Relaxed structures from a DFT study of one Al atom on free-standing monolayer h-BN with a single B vacancy whose 3 rim atoms are replaced by O

They can include metastable forms and reference structures, such as a clean host or a free molecule. Learned potentials proposed many of the starting structures, and made any amorphous part.

A slab (AlB35N33O3, net moment 1 μB), relaxed in r2SCAN+rVV10:
72
Lattice="14.9964 0 0 -7.4982 12.9873 0 0 0 14" pbc="T T F"
N 7.495 1.438 6.03
N 10 1.436 6.008
N 12.518 1.413 6.022
B 11.257 2.148 6.028
B 8.746 2.16 6.035
O 6.158 12.213 6.038
N -1.248 12.258 6.023
N 1.244 12.258 6.017
N 3.735 12.253 6.022
B -0.002 12.983 6.019
B 2.49 12.981 6.013
B 4.989 12.95 6.022
N 4.99 1.435 6.079
B -1.251 2.173 6.125
B 6.241 2.16 6.076
N 6.243 3.602 6.126
N 8.744 3.603 6.072
N 11.248 3.594 6.065
B 7.492 4.325 6.119
B 9.995 4.322 6.086
B 12.492 4.324 6.12
N -2.506 5.766 6.135
N 9.991 5.769 6.124
B 11.242 6.488 6.129
N -3.755 7.933 6.133
N -1.253 7.927 6.125
B -2.501 8.648 6.115
B -0.003 8.648 6.118
B 2.494 8.647 6.146
N -2.498 10.091 6.09
N -0.003 10.092 6.066
N 2.491 10.09 6.086
N 4.988 10.093 6.134
B -3.739 10.812 6.131
B -1.249 10.815 6.055
B 1.244 10.814 6.053
B 3.735 10.811 6.078
B 6.215 10.839 6.148
N -3.737 12.251 6.096
B -2.492 12.984 6.053
N 2.481 1.406 6.227
O -0.04 1.503 6.242
B 3.728 2.143 6.172
N -1.256 3.605 6.172
N 3.74 3.591 6.246
B 4.988 4.318 6.196
N -0.004 5.764 6.215
N 4.997 5.767 6.211
N 7.494 5.772 6.162
B -1.252 6.483 6.157
B 1.247 6.484 6.219
B 3.743 6.483 6.219
B 6.245 6.495 6.193
B 8.741 6.496 6.16
N 1.245 7.928 6.161
N 3.745 7.929 6.183
N 6.25 7.947 6.202
N 8.739 7.948 6.195
B 4.991 8.65 6.179
B 7.494 8.686 6.218
B 9.994 8.655 6.171
N -4.998 10.103 6.198
B -4.965 12.969 6.245
B 0.006 4.321 6.276
B 2.488 4.316 6.312
N 2.495 5.763 6.252
N 7.496 10.155 6.25
B -6.226 10.838 6.314
N 1.243 3.604 6.411
O -6.142 12.23 6.497
B 1.236 2.147 6.555
Al 0.17 0.469 7.992

A slab (AlB35N33O3, net moment 1 μB), relaxed in r2SCAN+rVV10:
72
Lattice="14.9964 0 0 -7.4982 12.9873 0 0 0 14" pbc="T T F"
Al 7.166 12.598 6.01
B 6.249 10.838 7.446
O -6.172 12.186 7.501
N 4.991 10.103 7.593
N 2.444 1.413 7.747
B 4.997 8.669 7.694
B 3.752 10.816 7.727
B -5.008 12.955 7.682
B 4.992 -0.001 7.827
N 4.977 1.44 7.807
B 3.716 2.149 7.783
B 1.212 2.18 7.849
B 6.235 2.164 7.844
N 3.734 3.595 7.803
N 6.239 3.606 7.845
B 2.495 4.334 7.825
B 4.989 4.326 7.814
N 2.497 5.775 7.823
N 4.995 5.771 7.798
B 3.748 6.498 7.789
B 6.246 6.503 7.811
N 1.248 7.939 7.842
N 3.748 7.939 7.754
N 6.251 7.947 7.76
B 2.499 8.66 7.786
B 7.499 8.682 7.83
N 2.498 10.103 7.788
N 7.514 10.13 7.774
B -6.222 10.797 7.753
B 1.251 10.824 7.844
N -3.757 12.259 7.798
N 3.741 12.267 7.828
O 6.169 12.265 7.759
B 7.493 0.002 7.871
B 9.992 0.001 7.88
N 7.49 1.445 7.879
N 10.002 1.444 7.935
B 8.746 2.165 7.917
N 1.244 3.616 7.867
N 8.743 3.608 7.932
B -0.004 4.342 7.922
B 7.491 4.331 7.887
N -0.002 5.779 7.915
N 7.493 5.774 7.881
B -1.252 6.497 7.947
B 1.249 6.499 7.858
B 8.741 6.497 7.928
N -1.25 7.939 7.933
N 8.744 7.943 7.923
B 9.998 8.648 7.945
B -2.5 8.656 7.944
B 0 8.66 7.883
N -4.987 10.092 7.901
N -2.497 10.1 7.907
N 0 10.104 7.875
B -3.742 10.814 7.865
B -1.248 10.823 7.883
N -1.257 12.267 7.866
N 1.244 12.269 7.866
B 4.984 12.979 7.874
N 12.526 1.434 7.975
O -0.006 1.542 7.956
B -1.23 2.187 7.974
B 11.259 2.16 7.97
N -1.253 3.621 7.976
N 11.248 3.604 7.99
B 9.993 4.327 7.967
B 12.49 4.335 7.986
N -2.502 5.775 7.983
N 9.993 5.772 7.972
B 11.243 6.492 7.981
N -3.749 7.934 7.976

A slab (AlB35N33O3, net moment 1 μB), relaxed in r2SCAN+rVV10:
72
Lattice="14.9964 0 0 -7.4982 12.9873 0 0 0 14" pbc="T T F"
N 10.009 5.76 5.832
B 8.757 6.477 5.845
N -3.721 7.919 5.837
N 8.768 7.917 5.809
B -4.973 8.628 5.816
N -4.958 10.073 5.848
N 8.746 3.599 5.949
N 11.25 3.607 5.938
B 9.998 4.32 5.895
N -2.48 5.764 5.921
N 7.501 5.763 5.919
B -3.732 6.477 5.852
B -2.471 8.642 5.928
B 7.521 8.641 5.91
B -6.197 10.774 5.942
B -3.715 10.797 5.945
B -2.498 4.325 5.985
B 7.496 4.319 5.969
B -1.23 6.487 6.008
B 6.255 6.491 6.016
N -1.221 7.928 6.005
N 6.267 7.938 6.035
N -2.468 10.086 5.963
N 7.543 10.084 5.961
N -3.739 12.242 6.045
N 4.979 1.426 6.127
N 7.492 1.436 6.093
B 6.239 2.152 6.09
B 8.747 2.158 6.066
B 11.243 2.176 6.12
N -1.246 3.609 6.13
N 6.242 3.595 6.055
B 4.994 4.314 6.116
N 0.019 5.767 6.108
N 5.005 5.761 6.107
B 0.029 8.654 6.114
N 0.031 10.096 6.143
B -1.22 10.811 6.066
O -6.168 12.174 6.093
N -1.24 12.255 6.088
B -4.992 12.93 6.137
B -2.49 12.971 6.089
B 0.011 12.98 6.132
N 9.995 1.447 6.176
B 3.719 2.132 6.192
N 3.737 3.579 6.191
B 0.003 4.329 6.171
B 2.499 4.315 6.215
N 2.513 5.762 6.194
B 1.271 6.496 6.165
B 3.767 6.498 6.177
N 1.281 7.94 6.181
N 3.782 7.947 6.229
B 5.036 8.688 6.215
N 1.259 12.265 6.223
B 10.002 0.003 6.347
N 2.442 1.388 6.256
N 12.48 1.482 6.346
B 13.713 2.193 6.344
N 1.24 3.582 6.262
B 2.536 8.675 6.259
N 2.545 10.119 6.347
B 1.284 10.823 6.252
B 1.208 2.145 6.354
N 5.071 10.134 6.401
B 6.366 10.83 6.401
O -0.048 1.496 6.532
B 3.802 10.862 6.513
N 3.728 12.302 6.665
B 12.311 0.213 7.092
Al 7.103 12.534 7.5
O 13.074 0.086 8.191

A slab (AlB35N33O3, net moment 1 μB), relaxed in r2SCAN+rVV10:
72
Lattice="14.9964 0 0 -7.4982 12.9873 0 0 0 14" pbc="T T F"
O 1.919 0.074 5.805
Al -7.107 12.532 6.505
B 2.685 0.21 6.901
N -3.728 12.301 7.332
O 0.047 1.495 7.459
B -3.803 10.862 7.493
B 4.994 0.003 7.648
N 2.517 1.483 7.639
B -1.208 2.145 7.641
B 1.284 2.193 7.643
N -5.071 10.134 7.608
B 8.63 10.83 7.607
N 12.555 1.388 7.744
N -1.24 3.582 7.733
N -2.546 10.119 7.664
N 5.002 1.448 7.811
B 11.278 2.133 7.811
N 11.259 3.58 7.813
B -0.003 4.33 7.822
B 12.497 4.315 7.787
N -2.513 5.762 7.813
B -1.271 6.496 7.842
B 11.23 6.499 7.834
N -3.783 7.947 7.785
N -1.282 7.941 7.831
B -2.536 8.676 7.754
B 9.96 8.688 7.796
B -1.285 10.824 7.757
N -1.259 12.265 7.78
N 7.505 1.437 7.905
N 10.018 1.426 7.877
B 3.754 2.177 7.865
B 6.249 2.159 7.925
B 8.758 2.153 7.912
N 1.246 3.61 7.856
N 8.755 3.596 7.947
B 10.002 4.315 7.89
N -0.019 5.768 7.89
N 9.991 5.762 7.902
B -0.03 8.655 7.897
N -0.032 10.097 7.87
B 1.219 10.812 7.946
O 6.168 12.174 7.909
N 1.239 12.256 7.921
B 4.992 12.93 7.866
B -0.012 12.981 7.871
B 2.489 12.972 7.919
N 3.746 3.609 8.045
N 6.25 3.6 8.041
B 2.498 4.326 8
B 7.501 4.319 8.029
B 1.23 6.487 7.99
B 8.741 6.491 7.992
N 1.22 7.929 8.001
N 8.729 7.939 7.975
N 2.467 10.087 8.048
N 7.453 10.084 8.047
N 3.739 12.243 7.963
B 4.998 4.321 8.093
N 2.48 5.764 8.07
N 7.495 5.763 8.083
B 3.732 6.478 8.143
B 2.47 8.643 8.079
B 7.475 8.642 8.098
B 3.715 10.798 8.064
B 6.196 10.774 8.064
N 4.987 5.761 8.161
B 6.239 6.477 8.155
N 3.72 7.92 8.166
N 6.228 7.918 8.195
B 4.972 8.628 8.189
N 4.958 10.074 8.159

A slab (B35N33O3), relaxed in r2SCAN+rVV10:
71
Lattice="14.9964 0 0 -7.4982 12.9873 0 0 0 14" pbc="T T F"
N 2.456 1.413 7.002
N 4.983 1.435 6.993
N 7.495 1.437 6.984
N 10.006 1.435 6.983
N 12.533 1.413 6.99
O -0.004 1.537 6.996
B 3.719 2.143 7
B 11.27 2.143 6.988
B -1.221 2.167 6.995
B 1.213 2.167 7.002
B 6.239 2.157 6.991
B 8.75 2.157 6.985
N -1.253 3.609 7
N 1.246 3.609 7.008
N 3.738 3.592 7.006
N 6.243 3.6 6.998
N 8.746 3.6 6.991
N 11.251 3.592 6.992
B -0.004 4.331 7.007
B 2.496 4.324 7.011
B 4.991 4.318 7.006
B 7.495 4.322 6.999
B 9.998 4.318 6.995
B 12.493 4.324 6.999
N -2.504 5.766 7.005
N -0.004 5.771 7.011
N 2.497 5.766 7.016
N 4.996 5.765 7.014
N 7.495 5.768 7.008
N 9.993 5.765 7.004
B -1.254 6.489 7.009
B 1.247 6.489 7.014
B 3.746 6.486 7.016
B 6.247 6.493 7.014
B 8.742 6.493 7.009
B 11.243 6.486 7.006
N -3.752 7.929 7.009
N -1.253 7.93 7.008
N 1.246 7.93 7.012
N 3.745 7.929 7.016
N 6.249 7.941 7.017
N 8.74 7.941 7.014
B -2.502 8.65 7.006
B 2.495 8.65 7.011
B -0.004 8.652 7.006
B 4.994 8.651 7.015
B 7.495 8.682 7.016
B 9.995 8.651 7.011
N -4.995 10.09 7.01
N -2.499 10.092 7.002
N -0.004 10.094 6.998
N 2.491 10.092 7.002
N 4.988 10.09 7.01
N 7.495 10.141 7.014
B -6.228 10.84 7.012
B -3.746 10.812 7.004
B -1.252 10.816 6.995
B 1.244 10.816 6.994
B 3.738 10.812 7.001
B 6.221 10.84 7.009
O -6.165 12.209 7.011
O 6.158 12.209 7.002
N -3.745 12.255 6.999
N -1.252 12.26 6.988
N 1.245 12.26 6.985
N 3.738 12.255 6.991
B -5.011 12.948 7.003
B 5.004 12.948 6.994
B -2.502 12.98 6.992
B -0.004 12.982 6.985
B 2.494 12.98 6.985
